Relaxed structures from a DFT study of these cases:
- Ge on Ni's site in NiAl (Pm-3m)
- Ge on Al's site in NiAl (Pm-3m)

They can include metastable forms and reference structures, such as a clean host or a free molecule. Learned potentials proposed many of the starting structures, and made any amorphous part.

A periodic cell (Al108GeNi107), relaxed in r2SCAN:
216
Lattice="8.5921 8.5921 8.5921 -8.5921 8.5921 -8.5921 -8.5921 -8.5921 8.5921" pbc="T T T"
Al -7.095 7.095 -7.095
Ni -8.592 5.728 -5.728
Ni -5.7 5.7 -5.7
Ni -5.728 8.592 -5.728
Al -10.022 4.292 -4.292
Al -7.163 4.292 -4.292
Al -4.296 4.296 -4.296
Al -7.16 7.16 -4.287
Al -4.292 7.163 -4.292
Al -4.292 10.022 -4.292
Ni -11.455 2.864 -2.864
Ni -8.592 2.861 -2.861
Ni -5.729 2.864 -2.864
Ni -2.892 2.892 -2.892
Ni -8.592 5.729 -2.866
Ni -5.729 5.729 -2.863
Ni -2.864 5.729 -2.864
Ni -5.729 8.592 -2.866
Ni -2.861 8.592 -2.861
Ni -2.864 11.455 -2.864
Al -1.498 1.498 -1.498
Al -12.879 1.432 -1.432
Al -10.022 1.432 -1.432
Al -7.162 1.432 -1.432
Al -4.305 1.432 -1.432
Al -10.023 4.296 -1.431
Al -7.161 4.296 -1.431
Al -4.3 4.3 -1.43
Al -1.432 4.305 -1.432
Al -7.16 7.16 -1.43
Al -4.296 7.161 -1.431
Al -1.432 7.162 -1.432
Al -4.296 10.023 -1.431
Al -1.432 10.022 -1.432
Al -1.432 12.879 -1.432
Ni -14.329 0 0
Ni -11.451 0 0
Ni -8.592 0 0
Ni -5.733 0 0
Ni -2.855 0 0
Ge 0 0 0
Ni -11.458 2.863 0
Ni -8.592 2.865 0
Ni -5.726 2.863 0
Ni -2.864 2.864 0
Ni 0 2.855 0
Ni -8.592 5.727 0
Ni -5.731 5.731 0
Ni -2.863 5.726 0
Ni 0 5.733 0
Ni -5.727 8.592 0
Ni -2.865 8.592 0
Ni 0 8.592 0
Ni -2.863 11.458 0
Ni 0 11.451 0
Ni 0 14.329 0
Al -12.879 -1.432 1.432
Al -10.022 -1.432 1.432
Al -7.162 -1.432 1.432
Al -4.305 -1.432 1.432
Al -12.879 1.432 1.432
Al -10.022 1.432 1.432
Al -7.162 1.432 1.432
Al -4.305 1.432 1.432
Al -10.023 4.296 1.431
Al -7.161 4.296 1.431
Al -4.3 4.3 1.43
Al -1.432 4.305 1.432
Al 1.432 4.305 1.432
Al -7.16 7.16 1.43
Al -4.296 7.161 1.431
Al -1.432 7.162 1.432
Al 1.432 7.162 1.432
Al -4.296 10.023 1.431
Al -1.432 10.022 1.432
Al 1.432 10.022 1.432
Al -1.432 12.879 1.432
Al 1.432 12.879 1.432
Al -1.498 -1.498 1.498
Al -1.498 1.498 1.498
Al 1.498 1.498 1.498
Ni -11.455 -2.864 2.864
Ni -8.592 -2.861 2.861
Ni -5.729 -2.864 2.864
Ni -2.892 -2.892 2.892
Ni -11.458 0 2.863
Ni -8.592 0 2.865
Ni -5.726 0 2.863
Ni -2.864 0 2.864
Ni 0 0 2.855
Ni -11.455 2.864 2.864
Ni -8.592 2.861 2.861
Ni -5.729 2.864 2.864
Ni -2.892 2.892 2.892
Ni 0 2.864 2.864
Ni 2.892 2.892 2.892
Ni -8.592 5.729 2.866
Ni -5.729 5.729 2.863
Ni -2.864 5.729 2.864
Ni 0 5.726 2.863
Ni 2.864 5.729 2.864
Ni -5.729 8.592 2.866
Ni -2.861 8.592 2.861
Ni 0 8.592 2.865
Ni 2.861 8.592 2.861
Ni -2.864 11.455 2.864
Ni 0 11.458 2.863
Ni 2.864 11.455 2.864
Al -10.022 -4.292 4.292
Al -7.163 -4.292 4.292
Al -4.296 -4.296 4.296
Al -10.023 -1.431 4.296
Al -7.161 -1.431 4.296
Al -4.3 -1.43 4.3
Al -1.432 -1.432 4.305
Al -10.023 1.431 4.296
Al -7.161 1.431 4.296
Al -4.3 1.43 4.3
Al -1.432 1.432 4.305
Al 1.432 1.432 4.305
Al -10.022 4.292 4.292
Al -7.163 4.292 4.292
Al -4.296 4.296 4.296
Al -1.43 4.3 4.3
Al 1.43 4.3 4.3
Al 4.296 4.296 4.296
Al -7.16 7.16 4.287
Al -4.292 7.163 4.292
Al -1.431 7.161 4.296
Al 1.431 7.161 4.296
Al 4.292 7.163 4.292
Al -4.292 10.022 4.292
Al -1.431 10.023 4.296
Al 1.431 10.023 4.296
Al 4.292 10.022 4.292
Ni -8.592 -5.728 5.728
Ni -5.7 -5.7 5.7
Ni -8.592 -2.866 5.729
Ni -5.729 -2.863 5.729
Ni -2.864 -2.864 5.729
Ni -8.592 0 5.727
Ni -5.731 0 5.731
Ni -2.863 0 5.726
Ni 0 0 5.733
Ni -8.592 2.866 5.729
Ni -5.729 2.863 5.729
Ni -2.864 2.864 5.729
Ni 0 2.863 5.726
Ni 2.864 2.864 5.729
Ni -8.592 5.728 5.728
Ni -5.7 5.7 5.7
Ni -2.863 5.729 5.729
Ni 0 5.731 5.731
Ni 2.863 5.729 5.729
Ni 5.7 5.7 5.7
Ni -5.728 8.592 5.728
Ni -2.866 8.592 5.729
Ni 0 8.592 5.727
Ni 2.866 8.592 5.729
Ni 5.728 8.592 5.728
Al -7.095 -7.095 7.095
Al -7.095 7.095 7.095
Al 7.095 7.095 7.095
Al -7.16 -4.287 7.16
Al -4.292 -4.292 7.163
Al -7.16 -1.43 7.16
Al -4.296 -1.431 7.161
Al -1.432 -1.432 7.162
Al -7.16 1.43 7.16
Al -4.296 1.431 7.161
Al -1.432 1.432 7.162
Al 1.432 1.432 7.162
Al -7.16 4.287 7.16
Al -4.292 4.292 7.163
Al -1.431 4.296 7.161
Al 1.431 4.296 7.161
Al 4.292 4.292 7.163
Al -4.287 7.16 7.16
Al -1.43 7.16 7.16
Al 1.43 7.16 7.16
Al 4.287 7.16 7.16
Ni -5.728 -5.728 8.592
Ni -5.729 -2.866 8.592
Ni -2.861 -2.861 8.592
Ni -5.727 0 8.592
Ni -2.865 0 8.592
Ni 0 0 8.592
Ni -5.729 2.866 8.592
Ni -2.861 2.861 8.592
Ni 0 2.865 8.592
Ni 2.861 2.861 8.592
Ni -5.728 5.728 8.592
Ni -2.866 5.729 8.592
Ni 0 5.727 8.592
Ni 2.866 5.729 8.592
Ni 5.728 5.728 8.592
Al -4.292 -4.292 10.022
Al -4.296 -1.431 10.023
Al -1.432 -1.432 10.022
Al -4.296 1.431 10.023
Al -1.432 1.432 10.022
Al 1.432 1.432 10.022
Al -4.292 4.292 10.022
Al -1.431 4.296 10.023
Al 1.431 4.296 10.023
Al 4.292 4.292 10.022
Ni -2.864 -2.864 11.455
Ni -2.863 0 11.458
Ni 0 0 11.451
Ni -2.864 2.864 11.455
Ni 0 2.863 11.458
Ni 2.864 2.864 11.455
Al -1.432 -1.432 12.879
Al -1.432 1.432 12.879
Al 1.432 1.432 12.879
Ni 0 0 14.329

A periodic cell (Al107GeNi108), relaxed in r2SCAN:
216
Lattice="8.5921 8.5921 8.5921 -8.5921 8.5921 -8.5921 -8.5921 -8.5921 8.5921" pbc="T T T"
Ni -5.744 8.608 -5.744
Al -10.025 4.296 -4.295
Al -7.16 4.295 -4.296
Al -4.295 4.296 -4.295
Al -7.16 7.161 -4.297
Al -4.301 7.165 -4.301
Al -4.297 10.024 -4.297
Ni -11.458 2.865 -2.862
Ni -8.592 2.864 -2.864
Ni -5.728 2.864 -2.864
Ni -2.862 2.865 -2.862
Ni -8.593 5.73 -2.866
Ni -5.727 5.73 -2.866
Ni -2.864 5.728 -2.864
Ni -5.727 8.591 -2.86
Ni -2.866 8.591 -2.866
Ni -2.866 11.457 -2.866
Al -12.889 1.432 -1.431
Al -10.023 1.432 -1.432
Al -7.16 1.432 -1.433
Al -4.297 1.432 -1.432
Al -1.431 1.432 -1.431
Al -10.024 4.297 -1.433
Al -7.16 4.298 -1.434
Al -4.296 4.297 -1.433
Al -1.427 4.291 -1.427
Al -7.16 7.16 -1.431
Al -4.295 7.159 -1.432
Al -1.433 7.16 -1.433
Al -4.296 10.024 -1.431
Al -1.434 10.024 -1.434
Al -1.433 12.888 -1.433
Ni -14.336 0.016 0.016
Ni 0.016 0.016 0.016
Ni 0.016 2.848 0.016
Ni -11.452 2.865 -0.001
Ni -8.589 2.866 -0.002
Ni -5.731 2.866 -0.002
Ni -2.868 2.865 -0.001
Ni -8.592 5.728 0
Ni -5.728 5.728 0
Ni -2.862 5.726 -0.001
Ni -0.001 5.732 -0.001
Ni -5.727 8.591 0.003
Ni -2.864 8.592 0
Ni -0.002 8.595 -0.002
Ni -2.864 11.456 0
Ni -0.002 11.453 -0.002
Ni -0.001 14.316 -0.001
Al -12.889 -1.431 1.432
Al -10.023 -1.432 1.432
Al -7.16 -1.433 1.432
Al -4.297 -1.432 1.432
Al -1.431 -1.431 1.432
Al -12.854 1.432 1.432
Al -10.016 1.432 1.432
Al -7.16 1.432 1.432
Al -4.304 1.432 1.432
Al -1.466 1.432 1.432
Ge 1.432 1.432 1.432
Al -10.023 4.296 1.432
Al -7.16 4.297 1.432
Al -4.297 4.296 1.432
Al -1.431 4.295 1.432
Al 1.432 4.33 1.432
Al -7.16 7.159 1.432
Al -4.294 7.158 1.432
Al -1.432 7.161 1.432
Al 1.432 7.168 1.432
Al -4.295 10.024 1.432
Al -1.433 10.024 1.432
Al 1.432 10.024 1.432
Al -1.432 12.887 1.432
Al 1.432 12.88 1.432
Al 1.432 15.718 1.432
Ni 0.016 0.016 2.848
Ni 0.016 2.848 2.848
Ni 2.848 2.848 2.848
Ni -11.458 -2.862 2.865
Ni -8.592 -2.864 2.864
Ni -5.728 -2.864 2.864
Ni -2.862 -2.862 2.865
Ni -11.452 -0.001 2.865
Ni -8.589 -0.002 2.866
Ni -5.731 -0.002 2.866
Ni -2.868 -0.001 2.865
Ni -11.452 2.865 2.865
Ni -8.589 2.866 2.866
Ni -5.731 2.866 2.866
Ni -2.868 2.865 2.865
Ni -8.592 5.728 2.864
Ni -5.728 5.728 2.864
Ni -2.862 5.726 2.865
Ni -0.001 5.732 2.865
Ni 2.865 5.732 2.865
Ni -5.727 8.591 2.861
Ni -2.864 8.592 2.864
Ni -0.002 8.595 2.866
Ni 2.866 8.595 2.866
Ni -2.864 11.456 2.864
Ni -0.002 11.453 2.866
Ni 2.866 11.453 2.866
Ni -0.001 14.316 2.865
Ni 2.865 14.316 2.865
Al -10.025 -4.295 4.296
Al -7.16 -4.296 4.295
Al -4.295 -4.295 4.296
Al -10.024 -1.433 4.297
Al -7.16 -1.434 4.298
Al -4.296 -1.433 4.297
Al -1.427 -1.427 4.291
Al -10.023 1.432 4.296
Al -7.16 1.432 4.297
Al -4.297 1.432 4.296
Al -1.431 1.432 4.295
Al 1.432 1.432 4.33
Al -10.024 4.297 4.297
Al -7.16 4.298 4.298
Al -4.296 4.297 4.297
Al -1.427 4.291 4.291
Al 1.432 4.295 4.295
Al 4.291 4.291 4.291
Al -7.16 7.16 4.295
Al -4.295 7.159 4.296
Al -1.433 7.16 4.297
Al 1.432 7.161 4.296
Al 4.297 7.16 4.297
Al -4.296 10.024 4.295
Al -1.434 10.024 4.298
Al 1.432 10.024 4.297
Al 4.298 10.024 4.298
Ni -8.593 -2.866 5.73
Ni -5.727 -2.866 5.73
Ni -2.864 -2.864 5.728
Ni -8.592 0 5.728
Ni -5.728 0 5.728
Ni -2.862 -0.001 5.726
Ni -0.001 -0.001 5.732
Ni -8.592 2.864 5.728
Ni -5.728 2.864 5.728
Ni -2.862 2.865 5.726
Ni -0.001 2.865 5.732
Ni 2.865 2.865 5.732
Ni -8.593 5.73 5.73
Ni -5.727 5.73 5.73
Ni -2.864 5.728 5.728
Ni -0.001 5.726 5.726
Ni 2.865 5.726 5.726
Ni 5.728 5.728 5.728
Ni -5.727 8.591 5.724
Ni -2.866 8.591 5.73
Ni 0 8.592 5.728
Ni 2.864 8.592 5.728
Ni 5.73 8.591 5.73
Al -7.16 -4.297 7.161
Al -4.301 -4.301 7.165
Al -7.16 -1.431 7.16
Al -4.295 -1.432 7.159
Al -1.433 -1.433 7.16
Al -7.16 1.432 7.159
Al -4.294 1.432 7.158
Al -1.432 1.432 7.161
Al 1.432 1.432 7.168
Al -7.16 4.295 7.16
Al -4.295 4.296 7.159
Al -1.433 4.297 7.16
Al 1.432 4.296 7.161
Al 4.297 4.297 7.16
Al -7.16 7.161 7.161
Al -4.301 7.165 7.165
Al -1.432 7.159 7.159
Al 1.432 7.158 7.158
Al 4.296 7.159 7.159
Al 7.165 7.165 7.165
Ni -5.744 -5.744 8.608
Ni -5.727 -2.86 8.591
Ni -2.866 -2.866 8.591
Ni -5.727 0.003 8.591
Ni -2.864 0 8.592
Ni -0.002 -0.002 8.595
Ni -5.727 2.861 8.591
Ni -2.864 2.864 8.592
Ni -0.002 2.866 8.595
Ni 2.866 2.866 8.595
Ni -5.727 5.724 8.591
Ni -2.866 5.73 8.591
Ni 0 5.728 8.592
Ni 2.864 5.728 8.592
Ni 5.73 5.73 8.591
Ni -2.86 8.591 8.591
Ni 0.003 8.591 8.591
Ni 2.861 8.591 8.591
Ni 5.724 8.591 8.591
Al -4.297 -4.297 10.024
Al -4.296 -1.431 10.024
Al -1.434 -1.434 10.024
Al -4.295 1.432 10.024
Al -1.433 1.432 10.024
Al 1.432 1.432 10.024
Al -4.296 4.295 10.024
Al -1.434 4.298 10.024
Al 1.432 4.297 10.024
Al 4.298 4.298 10.024
Ni -2.866 -2.866 11.457
Ni -2.864 0 11.456
Ni -0.002 -0.002 11.453
Ni -2.864 2.864 11.456
Ni -0.002 2.866 11.453
Ni 2.866 2.866 11.453
Al -1.433 -1.433 12.888
Al -1.432 1.432 12.887
Al 1.432 1.432 12.88
Ni -0.001 -0.001 14.316
Ni -0.001 2.865 14.316
Ni 2.865 2.865 14.316
Al 1.432 1.432 15.718
